Relaxed crystal structures

Ba2MnF6 (I4/mmm), relaxed in HSE06:
{"group": "I4/mmm", "cell": {"a": 4.197, "c": 16.417}, "sites": [["Mn", "2a", 0, 0, 0], ["Ba", "4e", 0, 0, 0.3443], ["F", "4c", 0, 0.5, 0], ["F", "4e", 0, 0, 0.125], ["F", "4d", 0, 0.5, 0.25]]}

Rb7Mn2F11 (Cmmm), relaxed in r2SCAN+U:
{"group": "Cmmm", "cell": {"a": 46.93, "b": 4.152, "c": 4.079}, "sites": [["Mn", "4g", 0.2229, 0, 0], ["Rb", "2a", 0, 0, 0], ["Rb", "4g", 0.1184, 0, 0], ["Rb", "4h", 0.4407, 0, 0.5], ["Rb", "4h", 0.321, 0, 0.5], ["F", "2c", 0.5, 0, 0.5], ["F", "4g", 0.0593, 0, 0], ["F", "4g", 0.1774, 0, 0], ["F", "4g", 0.2706, 0, 0], ["F", "4h", 0.3813, 0, 0.5], ["F", "4h", 0.2195, 0, 0.5]]}

Cs7Mn2F11 (Cmmm), relaxed in r2SCAN+U:
{"group": "Cmmm", "cell": {"a": 49.482, "b": 4.349, "c": 4.194}, "sites": [["Mn", "4g", 0.2255, 0, 0], ["Cs", "2a", 0, 0, 0], ["Cs", "4g", 0.1213, 0, 0], ["Cs", "4h", 0.4395, 0, 0.5], ["Cs", "4h", 0.3177, 0, 0.5], ["F", "2c", 0.5, 0, 0.5], ["F", "4g", 0.0608, 0, 0], ["F", "4g", 0.183, 0, 0], ["F", "4g", 0.2694, 0, 0], ["F", "4h", 0.3794, 0, 0.5], ["F", "4h", 0.2233, 0, 0.5]]}

Tl7Mn2F11 (Amm2), relaxed in r2SCAN+U:
{"group": "Amm2", "cell": {"a": 4.153, "b": 41.872, "c": 4.358}, "sites": [["Mn", "4d", 0, 0.2209, 0], ["Tl", "2a", 0, 0, -0.1465], ["Tl", "4d", 0, 0.1125, -0.144], ["Tl", "4e", 0.5, 0.0565, 0.4389], ["Tl", "4e", 0.5, 0.1715, 0.4484], ["F", "2b", 0.5, 0, 0.1829], ["F", "4d", 0, 0.0564, 1.1098], ["F", "4d", 0, 0.1714, 1.0786], ["F", "4d", 0, 0.2278, 0.508], ["F", "4e", 0.5, 0.1128, 0.186], ["F", "4e", 0.5, 0.2165, 0.0188]]}

Cs5Tl2Mn2F11 (Amm2), relaxed in r2SCAN+U:
{"group": "Amm2", "cell": {"a": 4.178, "b": 47.392, "c": 4.371}, "sites": [["Mn", "4d", 0, 0.2246, 0], ["Cs", "2a", 0, 0, 0.9932], ["Cs", "4d", 0, 0.1158, 0.994], ["Tl", "4e", 0.5, 0.0577, 0.5464], ["Cs", "4e", 0.5, 0.1793, 0.4996], ["F", "2b", 0.5, 0, 0.4775], ["F", "4d", 0, 0.0583, 0.223], ["F", "4d", 0, 0.1802, 0.0004], ["F", "4d", 0, 0.2297, 0.5], ["F", "4e", 0.5, 0.1143, 0.4861], ["F", "4e", 0.5, 0.2222, 0.0001]]}

Rb2Tl5Mn2F11 (Amm2), relaxed in r2SCAN:
{"group": "Amm2", "cell": {"a": 4.106, "b": 42.811, "c": 4.336}, "sites": [["Mn", "4d", 0, 0.2222, 0], ["Tl", "2a", 0, 0, 0.9515], ["Tl", "4d", 0, 0.1111, 0.9533], ["Tl", "4e", 0.5, 0.0561, 0.5373], ["Rb", "4e", 0.5, 0.1757, 0.495], ["F", "2b", 0.5, 0, 0.2891], ["F", "4d", 0, 0.0555, 0.2028], ["F", "4d", 0, 0.1736, 0.0092], ["F", "4d", 0, 0.227, 0.5003], ["F", "4e", 0.5, 0.1127, 0.2955], ["F", "4e", 0.5, 0.2195, -0.0015]]}

Tl7Mn2F11 (C2/m), relaxed in r2SCAN+U:
{"group": "C2/m", "cell": {"a": 40.77, "b": 4.237, "c": 4.28, "beta": 92.97}, "sites": [["Mn", "4i", 0.052, 0, 0.0306], ["Tl", "2d", 0, 0.5, 0.5], ["Tl", "4i", 0.6037, 0, 0.6175], ["Tl", "4i", 0.1639, 0, 0.2504], ["Tl", "4i", 0.7211, 0, 0.6897], ["F", "2a", 0, 0, 0], ["F", "4i", 0.0512, 0, 0.5246], ["F", "4i", 0.5526, 0, 0.015], ["F", "4i", 0.1033, 0, 1.003], ["F", "4i", 0.6636, 0, 0.9243], ["F", "4i", 0.2213, 0, 0.0148]]}

Tl7Mn2F11 (Pmm2), relaxed in r2SCAN+U:
{"group": "Pmm2", "cell": {"a": 4.239, "b": 40.495, "c": 4.286}, "sites": [["Mn", "2g", 0, 0.0522, 0.0052], ["Mn", "2g", 0, 0.1566, 0], ["Tl", "1c", 0.5, 0, 0.505], ["Tl", "2h", 0.5, 0.1042, 0.5021], ["Tl", "2h", 0.5, 0.2085, 0.4386], ["Tl", "2g", 0, 0.2689, 0.8358], ["Tl", "2h", 0.5, 0.3264, 0.4245], ["Tl", "2g", 0, 0.3843, 0.8334], ["Tl", "2h", 0.5, 0.4421, 0.4237], ["Tl", "1b", 0, 0.5, 0.8331], ["F", "1a", 0, 0, 0.0058], ["F", "2g", 0, 0.0521, 0.5056], ["F", "2h", 0.5, 0.0522, 0.0071], ["F", "2g", 0, 0.1043, 0.0072], ["F", "2g", 0, 0.1557, 0.5062], ["F", "2h", 0.5, 0.1572, 0.0177], ["F", "2g", 0, 0.2081, 0.054], ["F", "2h", 0.5, 0.2686, 0.1609], ["F", "2g", 0, 0.3265, 0.1004], ["F", "2h", 0.5, 0.3843, 0.1579], ["F", "2g", 0, 0.4422, 0.0992], ["F", "1d", 0.5, 0.5, 0.1576]]}
